Relaxed structures from a DFT study of Co on Se's site in free-standing monolayer 2H-MoSe2

They can include metastable forms and reference structures, such as a clean host or a free molecule. Learned potentials proposed many of the starting structures, and made any amorphous part.

A slab (CoMo36Se71, charge +2, net moment 3 μB), relaxed in r2SCAN+rVV10:
108
Lattice="19.822 0 0 -9.911 17.1663 0 0 0 19" pbc="T T F"
Se -0.007 1.902 7.729
Se 3.292 1.927 7.839
Se 16.508 1.919 7.808
Se 1.664 4.748 7.838
Se -1.662 4.784 7.808
Se -8.251 16.195 7.811
Se 8.266 16.197 7.81
Se 6.603 1.917 7.898
Se 9.908 1.914 7.908
Se 13.217 1.921 7.893
Se 4.954 4.767 7.897
Se 8.257 4.773 7.912
Se 11.561 4.769 7.907
Se 14.859 4.769 7.886
Se -3.308 7.63 7.883
Se 0.003 7.634 7.873
Se 3.311 7.62 7.898
Se 6.611 7.624 7.912
Se 9.906 7.626 7.913
Se 13.21 7.631 7.904
Se -4.961 10.487 7.897
Se -1.651 10.494 7.891
Se 1.662 10.488 7.894
Se 4.96 10.484 7.908
Se 8.26 10.487 7.907
Se 11.562 10.485 7.904
Se -6.609 13.347 7.884
Se -3.301 13.349 7.891
Se 6.62 13.345 7.893
Se 9.909 13.344 7.887
Se 0.002 13.352 7.895
Se 3.31 13.351 7.894
Se -4.95 16.212 7.874
Se -1.648 16.222 7.894
Se 1.655 16.217 7.895
Se 4.952 16.21 7.877
Mo 0.003 0.044 9.411
Mo -1.613 2.841 9.408
Mo 3.273 0.021 9.495
Mo 6.596 0.003 9.547
Mo 13.226 0.013 9.545
Mo 16.56 0.023 9.489
Mo 1.574 2.816 9.458
Mo 4.925 2.857 9.546
Mo 14.902 2.857 9.536
Mo -3.291 5.706 9.526
Mo 0.003 5.684 9.494
Mo 3.285 5.697 9.545
Mo -1.652 8.575 9.54
Mo 1.65 8.571 9.546
Mo -8.266 14.322 9.528
Mo -4.962 14.31 9.541
Mo 4.973 14.308 9.545
Mo 8.274 14.336 9.536
Mo 9.916 0.001 9.559
Mo 8.251 2.866 9.567
Mo 11.57 2.862 9.565
Mo 6.597 5.715 9.57
Mo 9.913 5.719 9.573
Mo 13.218 5.722 9.561
Mo -4.949 8.576 9.557
Mo 4.956 8.572 9.567
Mo 8.258 8.585 9.573
Mo 11.56 8.58 9.568
Mo -3.308 11.441 9.552
Mo 0.007 11.439 9.551
Mo 3.307 11.447 9.559
Mo 6.612 11.447 9.565
Mo 9.913 11.447 9.561
Mo -6.609 11.452 9.557
Mo -1.653 14.313 9.551
Mo 1.657 14.307 9.553
Se -1.605 4.695 11.141
Se -8.299 16.288 11.143
Se 3.2 1.9 11.164
Se 6.579 1.905 11.211
Se 9.91 1.906 11.221
Se 13.248 1.913 11.208
Se 16.635 1.901 11.157
Se 1.593 4.682 11.164
Se 4.931 4.754 11.216
Se 8.253 4.767 11.231
Se 11.573 4.765 11.228
Se 14.888 4.76 11.2
Se -3.288 7.606 11.201
Se -0.004 7.589 11.181
Se 3.288 7.605 11.211
Se 6.603 7.624 11.231
Se 9.91 7.628 11.232
Se 13.223 7.629 11.222
Se -4.956 10.489 11.215
Se -1.649 10.482 11.205
Se 1.654 10.479 11.211
Se 4.954 10.49 11.221
Se 8.262 10.499 11.228
Se 11.567 10.496 11.222
Se -6.619 13.375 11.202
Se -3.309 13.356 11.206
Se 0 13.351 11.209
Se 3.317 13.362 11.211
Se 6.629 13.376 11.207
Se 9.914 13.373 11.201
Se -4.992 16.23 11.182
Se -1.66 16.219 11.212
Se 1.668 16.217 11.211
Se 4.997 16.236 11.177
Se 8.311 16.313 11.157
Co -0.168 1.816 11.271

A slab (CoMo36Se71, charge +1, net moment 2 μB), relaxed in r2SCAN+rVV10:
108
Lattice="19.822 0 0 -9.911 17.1663 0 0 0 19" pbc="T T F"
Se 0.003 1.905 7.732
Se 3.314 1.92 7.82
Se 16.523 1.924 7.841
Se -1.665 4.755 7.84
Se 1.663 4.78 7.819
Se -8.266 16.196 7.82
Se 8.254 16.195 7.819
Se 6.606 1.918 7.904
Se 9.911 1.915 7.919
Se 13.217 1.918 7.907
Se 4.962 4.771 7.897
Se 8.262 4.771 7.919
Se 11.562 4.771 7.922
Se 14.863 4.769 7.907
Se -3.312 7.621 7.907
Se -0.005 7.636 7.885
Se 3.31 7.63 7.896
Se 6.612 7.629 7.916
Se 9.912 7.628 7.925
Se 13.211 7.627 7.922
Se -4.963 10.485 7.919
Se -1.66 10.49 7.906
Se 1.651 10.492 7.902
Se 4.958 10.488 7.911
Se 8.261 10.485 7.916
Se 11.561 10.485 7.919
Se -6.618 13.345 7.904
Se -3.309 13.348 7.906
Se 3.302 13.35 7.902
Se 6.609 13.344 7.896
Se 9.911 13.343 7.897
Se -0.004 13.353 7.907
Se -4.952 16.21 7.885
Se -1.653 16.218 7.906
Se 1.648 16.218 7.906
Se 4.947 16.212 7.885
Mo -0.003 0.05 9.418
Mo 1.606 2.837 9.417
Mo 3.263 0.022 9.496
Mo 16.551 0.019 9.5
Mo -1.583 2.82 9.453
Mo 4.923 2.859 9.544
Mo -0.001 5.683 9.5
Mo 3.288 5.705 9.537
Mo -8.274 14.332 9.544
Mo 8.266 14.326 9.537
Mo 6.594 0.008 9.554
Mo 9.909 0.003 9.568
Mo 13.222 0.007 9.556
Mo 8.25 2.864 9.574
Mo 11.57 2.863 9.576
Mo 14.897 2.858 9.551
Mo -3.287 5.696 9.551
Mo 6.603 5.72 9.571
Mo 9.911 5.721 9.583
Mo 13.22 5.718 9.578
Mo -1.655 8.572 9.556
Mo 1.651 8.573 9.55
Mo 4.953 8.577 9.568
Mo 8.258 8.583 9.579
Mo 11.563 8.582 9.583
Mo 14.868 8.574 9.576
Mo -3.309 11.443 9.568
Mo -0.003 11.44 9.562
Mo 3.304 11.443 9.563
Mo 6.61 11.448 9.568
Mo 9.91 11.448 9.571
Mo 13.207 11.449 9.574
Mo -4.97 14.311 9.554
Mo -1.66 14.309 9.563
Mo 1.653 14.308 9.562
Mo 4.963 14.31 9.55
Se 1.603 4.691 11.15
Se 3.19 1.901 11.16
Se 6.573 1.91 11.214
Se 9.909 1.907 11.23
Se 13.244 1.906 11.218
Se 16.622 1.899 11.167
Se -1.593 4.682 11.167
Se 4.932 4.76 11.208
Se 8.25 4.766 11.236
Se 11.568 4.765 11.239
Se 14.888 4.755 11.22
Se -3.289 7.603 11.218
Se 0 7.587 11.187
Se 3.289 7.606 11.209
Se 6.599 7.626 11.232
Se 9.909 7.63 11.241
Se 13.22 7.625 11.239
Se -4.957 10.49 11.229
Se -1.652 10.48 11.219
Se 1.649 10.479 11.215
Se 4.953 10.491 11.223
Se 8.257 10.497 11.232
Se 11.559 10.497 11.236
Se -6.627 13.378 11.214
Se -3.317 13.36 11.218
Se -0.003 13.352 11.217
Se 3.311 13.358 11.215
Se 6.62 13.374 11.209
Se 9.906 13.374 11.208
Se -4.998 16.236 11.185
Se -1.666 16.218 11.219
Se 1.66 16.217 11.219
Se 4.991 16.232 11.187
Se -8.311 16.312 11.16
Se 8.301 16.292 11.15
Co 0.118 1.839 11.268

A slab (CoMo36Se71, charge +1, net moment 4 μB), relaxed in r2SCAN+rVV10:
108
Lattice="19.822 0 0 -9.911 17.1663 0 0 0 19" pbc="T T F"
Se -0.026 1.892 7.758
Se 16.489 1.897 7.825
Se -1.662 4.854 7.759
Se -8.19 16.16 7.759
Se 8.236 16.191 7.825
Se 3.266 1.929 7.876
Se 6.591 1.919 7.914
Se 9.902 1.916 7.921
Se 13.21 1.921 7.906
Se 1.652 4.724 7.876
Se 4.942 4.76 7.921
Se 8.244 4.766 7.927
Se 11.546 4.768 7.913
Se 14.849 4.775 7.874
Se 3.306 7.609 7.914
Se 6.598 7.616 7.927
Se 9.896 7.62 7.916
Se 13.202 7.631 7.895
Se -3.313 7.654 7.874
Se 0.015 7.651 7.876
Se -4.952 10.492 7.888
Se -1.641 10.504 7.888
Se 1.667 10.496 7.907
Se 4.959 10.478 7.921
Se 8.251 10.475 7.913
Se 11.558 10.478 7.896
Se -6.59 13.331 7.874
Se 6.617 13.34 7.906
Se 9.908 13.332 7.874
Se -3.286 13.353 7.888
Se 0.015 13.36 7.906
Se 3.316 13.352 7.915
Se -4.929 16.214 7.876
Se -1.639 16.222 7.907
Se 1.659 16.222 7.915
Se 4.945 16.206 7.892
Mo -1.647 2.967 9.374
Mo -9.817 17.116 9.374
Mo 16.527 0.004 9.514
Mo 1.536 2.794 9.51
Mo 14.893 2.876 9.533
Mo -3.296 5.722 9.506
Mo -0.013 5.705 9.498
Mo -4.959 8.586 9.545
Mo -1.65 8.587 9.534
Mo -6.606 11.439 9.545
Mo -3.299 11.446 9.547
Mo -8.255 14.311 9.506
Mo -4.951 14.304 9.534
Mo 8.286 14.32 9.533
Mo -6.628 17.162 9.498
Mo 6.606 0.004 9.557
Mo 9.917 0.007 9.574
Mo 13.234 0.012 9.564
Mo 4.913 2.85 9.567
Mo 8.243 2.861 9.581
Mo 11.564 2.864 9.574
Mo 3.274 5.69 9.567
Mo 6.59 5.711 9.587
Mo 9.902 5.72 9.58
Mo 13.215 5.725 9.554
Mo 1.655 8.579 9.557
Mo 4.948 8.569 9.581
Mo 8.253 8.576 9.58
Mo 11.557 8.579 9.562
Mo 0.008 11.447 9.558
Mo 3.313 11.445 9.574
Mo 6.611 11.442 9.574
Mo 9.914 11.442 9.554
Mo -1.645 14.31 9.558
Mo 1.665 14.312 9.57
Mo 4.976 14.315 9.564
Co -0.518 1.608 11.15
Se 3.19 1.877 11.181
Se 6.573 1.899 11.227
Se 9.909 1.91 11.234
Se 13.251 1.925 11.213
Se 16.637 1.93 11.164
Se -1.625 4.749 11.155
Se 1.569 4.684 11.181
Se 4.921 4.748 11.234
Se 8.249 4.764 11.242
Se 11.57 4.773 11.227
Se 14.889 4.779 11.189
Se -3.297 7.618 11.185
Se -0.006 7.606 11.182
Se 3.28 7.603 11.226
Se 6.598 7.622 11.242
Se 9.911 7.629 11.234
Se 13.22 7.632 11.213
Se -4.952 10.492 11.205
Se -1.651 10.485 11.205
Se 1.652 10.485 11.22
Se 4.958 10.486 11.234
Se 8.267 10.493 11.228
Se 11.568 10.493 11.213
Se -6.613 13.362 11.185
Se -3.307 13.354 11.205
Se 0.005 13.354 11.219
Se 3.321 13.359 11.226
Se 6.641 13.373 11.214
Se 9.932 13.364 11.189
Se -8.262 16.244 11.155
Se -4.978 16.218 11.182
Se -1.656 16.214 11.22
Se 1.668 16.223 11.226
Se 4.987 16.23 11.208
Se 8.339 16.303 11.164

A slab (CoMo36Se71, net moment 1 μB), relaxed in r2SCAN+rVV10:
108
Lattice="19.822 0 0 -9.911 17.1663 0 0 0 19" pbc="T T F"
Se 0.001 1.917 7.773
Se 3.341 1.902 7.802
Se 16.485 1.904 7.805
Se -1.664 4.78 7.821
Se 1.663 4.783 7.819
Se -8.26 16.207 7.834
Se 8.26 16.208 7.833
Se 6.619 1.909 7.886
Se 9.912 1.908 7.901
Se 13.204 1.909 7.886
Se 4.963 4.773 7.886
Se 8.263 4.772 7.904
Se 11.56 4.772 7.904
Se 14.86 4.773 7.886
Se -3.31 7.631 7.895
Se 0 7.629 7.888
Se 3.31 7.631 7.895
Se 6.611 7.635 7.909
Se 9.911 7.635 7.915
Se 13.211 7.634 7.909
Se -4.96 10.491 7.912
Se -1.654 10.487 7.903
Se 1.654 10.487 7.903
Se 4.96 10.491 7.911
Se 8.262 10.494 7.913
Se 11.561 10.494 7.914
Se -3.303 13.345 7.901
Se 0 13.345 7.903
Se 3.303 13.345 7.9
Se -6.613 13.351 7.899
Se 6.613 13.35 7.898
Se 9.912 13.356 7.899
Se -4.943 16.203 7.877
Se -1.647 16.208 7.895
Se 1.647 16.208 7.895
Se 4.944 16.204 7.877
Mo 1.672 2.834 9.419
Mo 18.155 2.833 9.424
Mo 3.292 0.017 9.497
Mo 6.607 0.002 9.542
Mo 13.216 0.002 9.542
Mo 16.531 0.017 9.497
Mo 0 0.058 9.452
Mo 4.944 2.853 9.525
Mo 14.879 2.853 9.526
Mo -3.293 5.706 9.532
Mo 0 5.682 9.504
Mo 3.293 5.706 9.531
Mo -8.265 14.334 9.542
Mo -4.959 14.308 9.549
Mo 4.96 14.308 9.548
Mo 8.265 14.333 9.541
Mo 8.257 2.861 9.556
Mo 11.566 2.861 9.556
Mo 6.607 5.721 9.558
Mo 9.911 5.723 9.566
Mo 13.216 5.721 9.558
Mo -4.953 8.578 9.565
Mo -1.653 8.571 9.552
Mo 1.653 8.571 9.552
Mo 4.954 8.578 9.564
Mo 8.259 8.587 9.571
Mo 11.563 8.587 9.571
Mo -3.303 11.442 9.563
Mo 0 11.437 9.56
Mo 3.304 11.442 9.563
Mo -6.611 11.452 9.567
Mo 6.611 11.452 9.567
Mo 9.911 11.455 9.568
Mo -1.653 14.304 9.557
Mo 1.654 14.304 9.556
Mo 0 17.164 9.555
Co 0.006 1.916 11.115
Se 3.238 1.902 11.158
Se 6.587 1.907 11.199
Se 9.912 1.906 11.212
Se 13.236 1.907 11.199
Se 16.584 1.901 11.159
Se -1.617 4.677 11.153
Se 1.617 4.677 11.152
Se 4.94 4.754 11.193
Se 8.254 4.764 11.218
Se 11.568 4.764 11.218
Se 14.882 4.754 11.194
Se -3.293 7.601 11.208
Se 0 7.583 11.186
Se 3.293 7.601 11.207
Se 6.603 7.624 11.222
Se 9.911 7.63 11.227
Se 13.22 7.624 11.222
Se -4.955 10.49 11.221
Se -1.65 10.477 11.215
Se 1.651 10.476 11.215
Se 4.955 10.491 11.221
Se 8.26 10.5 11.227
Se 11.562 10.5 11.227
Se 0 13.349 11.213
Se -6.619 13.379 11.21
Se -3.309 13.356 11.213
Se 3.31 13.356 11.213
Se 6.62 13.379 11.209
Se 9.911 13.384 11.208
Se -4.979 16.231 11.182
Se -1.658 16.215 11.209
Se 1.659 16.215 11.209
Se 4.979 16.231 11.182
Se -8.293 16.306 11.161
Se 8.292 16.303 11.16

A slab (CoMo36Se71, net moment 3 μB), relaxed in r2SCAN+rVV10:
108
Lattice="19.822 0 0 -9.911 17.1663 0 0 0 19" pbc="T T F"
Se 0 1.93 7.753
Se 3.36 1.891 7.798
Se 16.462 1.891 7.797
Se -1.664 4.786 7.825
Se 1.665 4.784 7.826
Se 6.629 1.905 7.888
Se 9.911 1.907 7.905
Se 13.194 1.905 7.888
Se 4.965 4.776 7.892
Se 8.264 4.776 7.913
Se 11.558 4.776 7.913
Se 14.857 4.776 7.892
Se -3.313 7.627 7.909
Se 0.001 7.635 7.891
Se 3.313 7.626 7.909
Se 6.613 7.638 7.924
Se 9.911 7.641 7.93
Se 13.209 7.639 7.924
Se -4.964 10.492 7.928
Se -1.656 10.486 7.915
Se 1.657 10.486 7.915
Se 4.964 10.491 7.928
Se 8.264 10.5 7.934
Se 11.559 10.5 7.934
Se -3.304 13.341 7.912
Se 0.001 13.341 7.912
Se 3.305 13.341 7.912
Se -6.62 13.357 7.918
Se 6.621 13.357 7.919
Se 9.911 13.363 7.922
Se -8.279 16.225 7.862
Se -4.941 16.196 7.884
Se -1.645 16.203 7.9
Se 1.646 16.203 7.9
Se 4.943 16.196 7.884
Se 8.28 16.225 7.863
Mo 1.683 2.812 9.401
Mo 18.139 2.816 9.399
Mo 3.298 0.018 9.504
Mo 6.61 0 9.547
Mo 13.213 0 9.547
Mo 16.526 0.018 9.504
Mo 0.002 0.112 9.483
Mo 4.954 2.85 9.524
Mo 14.869 2.85 9.523
Mo 0 5.691 9.506
Mo 3.292 5.696 9.54
Mo 16.53 5.697 9.539
Mo 8.26 2.86 9.562
Mo 11.563 2.86 9.562
Mo 6.607 5.721 9.568
Mo 9.911 5.725 9.577
Mo 13.215 5.721 9.568
Mo -4.954 8.577 9.58
Mo -1.652 8.569 9.561
Mo 1.652 8.568 9.562
Mo 4.954 8.577 9.58
Mo 8.26 8.59 9.589
Mo 11.563 8.59 9.589
Mo -3.304 11.44 9.577
Mo 0.001 11.434 9.572
Mo 3.305 11.44 9.577
Mo -6.612 11.457 9.586
Mo 6.613 11.457 9.586
Mo 9.912 11.462 9.59
Mo -8.27 14.345 9.564
Mo -4.957 14.308 9.562
Mo -1.652 14.301 9.565
Mo 1.653 14.301 9.566
Mo 4.958 14.308 9.562
Mo 8.271 14.344 9.564
Mo 0 17.163 9.56
Se 3.254 1.899 11.157
Se 6.591 1.905 11.203
Se 9.912 1.903 11.218
Se 13.232 1.905 11.203
Se 16.57 1.9 11.156
Co -0.001 2.14 11.216
Se -1.601 4.652 11.152
Se 1.601 4.651 11.152
Se 4.941 4.746 11.199
Se 14.882 4.746 11.198
Se 8.255 4.762 11.227
Se 11.568 4.762 11.227
Se -3.29 7.593 11.217
Se 0 7.582 11.195
Se 3.29 7.593 11.218
Se 6.603 7.622 11.237
Se 9.911 7.629 11.243
Se 13.22 7.622 11.237
Se -4.955 10.49 11.236
Se -1.65 10.473 11.227
Se 1.651 10.473 11.227
Se 4.955 10.49 11.237
Se 8.26 10.503 11.247
Se 11.563 10.503 11.246
Se 0.001 13.348 11.223
Se -6.618 13.386 11.226
Se -3.307 13.356 11.225
Se 3.308 13.356 11.226
Se 6.619 13.386 11.227
Se 9.912 13.393 11.232
Se -4.975 16.232 11.19
Se -1.657 16.214 11.215
Se 1.658 16.214 11.215
Se 4.976 16.232 11.19
Se -8.292 16.326 11.177
Se 8.294 16.326 11.176

A slab (CoMo36Se71, net moment 5 μB), relaxed in r2SCAN+rVV10:
108
Lattice="19.822 0 0 -9.911 17.1663 0 0 0 19" pbc="T T F"
Se -0.004 1.904 7.777
Se 3.325 1.895 7.832
Se 16.486 1.887 7.824
Se -1.655 4.831 7.793
Se 1.653 4.793 7.831
Se -8.207 16.178 7.794
Se 8.226 16.193 7.823
Se 6.613 1.91 7.893
Se 9.909 1.91 7.906
Se 13.207 1.912 7.894
Se 4.953 4.766 7.893
Se 8.256 4.767 7.909
Se 11.556 4.767 7.905
Se 14.858 4.771 7.877
Se -3.311 7.644 7.882
Se 3.309 7.632 7.893
Se 6.605 7.626 7.908
Se 9.905 7.625 7.908
Se 13.209 7.63 7.898
Se 0.005 7.657 7.872
Se -4.955 10.49 7.894
Se -1.648 10.502 7.89
Se 1.659 10.499 7.897
Se 4.957 10.487 7.906
Se 8.255 10.483 7.905
Se 11.561 10.484 7.898
Se -6.598 13.337 7.882
Se -3.292 13.348 7.89
Se 3.304 13.348 7.901
Se 6.607 13.341 7.893
Se 9.91 13.341 7.877
Se 0.006 13.355 7.899
Se -4.929 16.202 7.873
Se -1.641 16.214 7.897
Se 1.65 16.214 7.901
Se 4.93 16.197 7.874
Mo -1.663 2.915 9.405
Mo 1.646 2.859 9.439
Mo -9.872 17.128 9.406
Mo 6.611 0 9.546
Mo 4.938 2.848 9.534
Mo 14.883 2.862 9.528
Mo -3.295 5.717 9.516
Mo -0.01 5.726 9.499
Mo 3.284 5.713 9.533
Mo -4.956 8.583 9.55
Mo -1.65 8.59 9.538
Mo 1.654 8.586 9.545
Mo -8.259 14.314 9.516
Mo -4.949 14.303 9.538
Mo 4.961 14.308 9.55
Mo 8.268 14.317 9.528
Mo -6.609 17.154 9.5
Mo 6.592 17.156 9.507
Mo 9.914 0.002 9.561
Mo 13.221 0.002 9.55
Mo 8.254 2.859 9.563
Mo 11.565 2.86 9.561
Mo 6.599 5.716 9.562
Mo 9.908 5.72 9.567
Mo 13.218 5.721 9.551
Mo 4.952 8.579 9.563
Mo 8.257 8.58 9.566
Mo 11.56 8.581 9.56
Mo -6.607 11.443 9.55
Mo -3.301 11.445 9.551
Mo 0.003 11.447 9.554
Mo 3.307 11.445 9.561
Mo 6.608 11.445 9.561
Mo 9.912 11.446 9.551
Mo -1.648 14.306 9.554
Mo 1.656 14.307 9.559
Co -0.146 1.82 11.085
Se 3.223 1.892 11.159
Se 6.583 1.903 11.206
Se 9.911 1.907 11.22
Se 13.242 1.913 11.204
Se 16.605 1.906 11.152
Se -1.619 4.734 11.156
Se 1.599 4.707 11.16
Se 4.927 4.751 11.197
Se 8.25 4.764 11.222
Se 11.57 4.768 11.217
Se 14.888 4.764 11.189
Se -3.294 7.615 11.19
Se -0.002 7.616 11.182
Se 3.288 7.609 11.206
Se 6.6 7.623 11.221
Se 9.911 7.628 11.223
Se 13.22 7.627 11.212
Se -4.954 10.491 11.208
Se -1.651 10.487 11.206
Se 1.652 10.486 11.211
Se 4.956 10.489 11.22
Se 8.262 10.496 11.217
Se 11.564 10.495 11.211
Se -6.615 13.366 11.191
Se -3.306 13.353 11.207
Se 0.002 13.352 11.214
Se 3.312 13.355 11.214
Se 6.626 13.37 11.204
Se 9.918 13.371 11.189
Se -4.968 16.216 11.182
Se -1.655 16.214 11.212
Se 1.66 16.217 11.214
Se 4.968 16.219 11.198
Se -8.272 16.257 11.156
Se 8.301 16.285 11.153

A slab (CoMo36Se71, charge +1, net moment 2 μB), relaxed in HSE06:
108
Lattice="19.6876 0 0 -9.8438 17.05 0 0 0 19" pbc="T T F"
Se 0.005 1.893 7.703
Se 3.287 1.911 7.779
Se 16.413 1.913 7.79
Se -1.653 4.72 7.792
Se 1.656 4.737 7.777
Se 4.93 4.738 7.846
Se -0.002 7.58 7.834
Se 3.29 7.576 7.845
Se 1.642 10.419 7.848
Se 3.282 13.259 7.848
Se 6.568 13.255 7.844
Se 9.846 13.254 7.847
Se -8.215 16.09 7.778
Se -4.922 16.102 7.835
Se 4.919 16.103 7.833
Se 8.209 16.089 7.776
Se 6.562 1.905 7.851
Se 9.846 1.901 7.863
Se 13.13 1.904 7.852
Se 8.208 4.739 7.864
Se 11.486 4.739 7.867
Se 14.765 4.737 7.854
Se -3.287 7.568 7.854
Se 6.569 7.577 7.861
Se 9.847 7.576 7.87
Se 13.124 7.575 7.867
Se -4.927 10.414 7.864
Se -1.646 10.418 7.852
Se 4.927 10.416 7.857
Se 8.207 10.415 7.861
Se 11.485 10.414 7.865
Se -6.572 13.257 7.852
Se -3.286 13.259 7.852
Se -0.002 13.262 7.853
Se -1.641 16.108 7.852
Se 1.639 16.108 7.851
Mo -0.002 0.049 9.377
Mo 3.241 0.024 9.444
Mo 16.443 0.019 9.444
Mo -1.579 2.804 9.4
Mo 1.598 2.818 9.378
Mo 0.002 5.641 9.446
Mo 6.551 0.009 9.494
Mo 9.843 0.003 9.506
Mo 13.135 0.006 9.494
Mo 4.895 2.841 9.488
Mo 8.197 2.844 9.512
Mo 11.494 2.843 9.514
Mo 14.796 2.839 9.492
Mo -3.264 5.658 9.493
Mo 3.27 5.666 9.482
Mo 6.561 5.681 9.51
Mo 9.846 5.682 9.52
Mo 13.132 5.68 9.516
Mo -1.641 8.513 9.495
Mo 1.643 8.514 9.491
Mo 4.921 8.519 9.507
Mo 8.204 8.525 9.517
Mo 11.487 8.524 9.521
Mo 14.769 8.516 9.515
Mo -3.284 11.366 9.507
Mo -0.001 11.362 9.5
Mo 3.283 11.366 9.501
Mo 6.568 11.371 9.507
Mo 9.845 11.37 9.511
Mo 13.119 11.371 9.513
Mo -8.217 14.234 9.488
Mo -4.935 14.214 9.495
Mo -1.646 14.211 9.501
Mo 1.644 14.211 9.499
Mo 4.932 14.212 9.49
Mo 8.212 14.227 9.481
Se 3.184 1.89 11.101
Se 6.535 1.897 11.148
Se 13.153 1.893 11.15
Se 16.502 1.884 11.104
Se -1.583 4.655 11.106
Se 1.598 4.667 11.093
Se 4.905 4.729 11.145
Se 0.002 7.537 11.12
Se 3.27 7.557 11.144
Se 1.64 10.409 11.147
Se -6.578 13.285 11.149
Se 0 13.261 11.148
Se 3.29 13.267 11.146
Se 6.575 13.282 11.143
Se 9.841 13.28 11.145
Se -4.961 16.125 11.12
Se -1.652 16.108 11.15
Se 1.65 16.106 11.149
Se 4.958 16.121 11.119
Se -8.249 16.193 11.102
Se 8.241 16.176 11.093
Se 9.844 1.894 11.16
Se 8.198 4.734 11.167
Se 11.491 4.732 11.169
Se 14.785 4.724 11.153
Se -3.266 7.553 11.151
Se 6.558 7.575 11.164
Se 9.844 7.578 11.171
Se 13.131 7.574 11.17
Se -4.921 10.419 11.161
Se -1.639 10.409 11.15
Se 4.922 10.42 11.154
Se 8.203 10.425 11.164
Se 11.484 10.425 11.168
Se -3.291 13.268 11.15
Co 0.081 1.845 11.297

A slab (CoMo36Se71, charge +1, net moment 4 μB), relaxed in HSE06:
108
Lattice="19.6876 0 0 -9.8438 17.05 0 0 0 19" pbc="T T F"
Se -0.02 1.883 7.777
Se 16.378 1.881 7.838
Se -1.655 4.81 7.77
Se -8.146 16.053 7.77
Se 8.177 16.085 7.837
Se 3.252 1.916 7.87
Se 6.549 1.905 7.909
Se 9.834 1.902 7.916
Se 13.119 1.906 7.904
Se 1.645 4.699 7.87
Se 4.912 4.73 7.916
Se 8.191 4.735 7.921
Se 11.47 4.736 7.911
Se 14.75 4.743 7.878
Se -3.291 7.596 7.879
Se 0.011 7.594 7.879
Se 3.284 7.56 7.909
Se 6.556 7.567 7.921
Se 9.831 7.57 7.913
Se 13.113 7.579 7.897
Se -4.921 10.42 7.891
Se -1.634 10.429 7.889
Se 1.651 10.423 7.904
Se 4.923 10.407 7.916
Se 8.196 10.407 7.911
Se 11.48 10.408 7.897
Se -6.551 13.243 7.879
Se 6.57 13.25 7.904
Se 9.842 13.244 7.878
Se -3.269 13.262 7.889
Se 0.01 13.267 7.903
Se 3.288 13.258 7.911
Se -4.902 16.104 7.879
Se -1.632 16.11 7.904
Se 1.642 16.11 7.911
Se 4.901 16.091 7.885
Mo -1.629 2.948 9.387
Mo -9.746 17.006 9.386
Mo 3.257 0 9.495
Mo 6.56 0.004 9.547
Mo 1.549 2.789 9.495
Mo 14.784 2.858 9.529
Mo -3.274 5.679 9.508
Mo -0.012 5.662 9.495
Mo 13.125 5.686 9.548
Mo -1.64 8.526 9.53
Mo 1.643 8.52 9.547
Mo 14.762 8.526 9.541
Mo -3.279 11.368 9.542
Mo 0.004 11.368 9.55
Mo 9.847 11.365 9.548
Mo 13.124 11.362 9.541
Mo -8.203 14.217 9.508
Mo -4.92 14.207 9.53
Mo -1.638 14.211 9.55
Mo 8.227 14.216 9.528
Mo 6.55 17.043 9.51
Mo 9.845 0.006 9.562
Mo 13.139 0.008 9.554
Mo 4.885 2.833 9.556
Mo 8.189 2.842 9.569
Mo 11.483 2.844 9.563
Mo 3.256 5.655 9.556
Mo 6.548 5.675 9.574
Mo 9.836 5.682 9.569
Mo 4.915 8.512 9.569
Mo 8.198 8.519 9.569
Mo 11.479 8.522 9.555
Mo 3.287 11.365 9.562
Mo 6.564 11.364 9.563
Mo 1.648 14.213 9.559
Mo 4.936 14.217 9.554
Se 16.506 1.911 11.144
Se 8.267 16.181 11.144
Co -0.432 1.644 11.23
Se 3.18 1.869 11.166
Se 6.532 1.888 11.209
Se 9.84 1.897 11.216
Se 13.153 1.909 11.198
Se -1.613 4.719 11.157
Se 1.568 4.661 11.166
Se 4.893 4.719 11.215
Se 8.194 4.732 11.223
Se 11.489 4.739 11.211
Se 14.784 4.746 11.181
Se -3.276 7.566 11.175
Se -0.005 7.554 11.169
Se 3.261 7.554 11.209
Se 6.555 7.571 11.223
Se 9.843 7.577 11.217
Se 13.128 7.58 11.201
Se -4.92 10.42 11.193
Se -1.641 10.413 11.192
Se 1.639 10.413 11.204
Se 4.922 10.415 11.216
Se 8.209 10.422 11.211
Se 11.488 10.421 11.201
Se -6.569 13.271 11.175
Se -3.286 13.264 11.192
Se 0.001 13.262 11.203
Se 3.293 13.265 11.208
Se 6.589 13.278 11.198
Se 9.861 13.272 11.181
Se -8.204 16.135 11.156
Se -4.945 16.11 11.169
Se -1.647 16.104 11.204
Se 1.65 16.111 11.208
Se 4.939 16.112 11.198
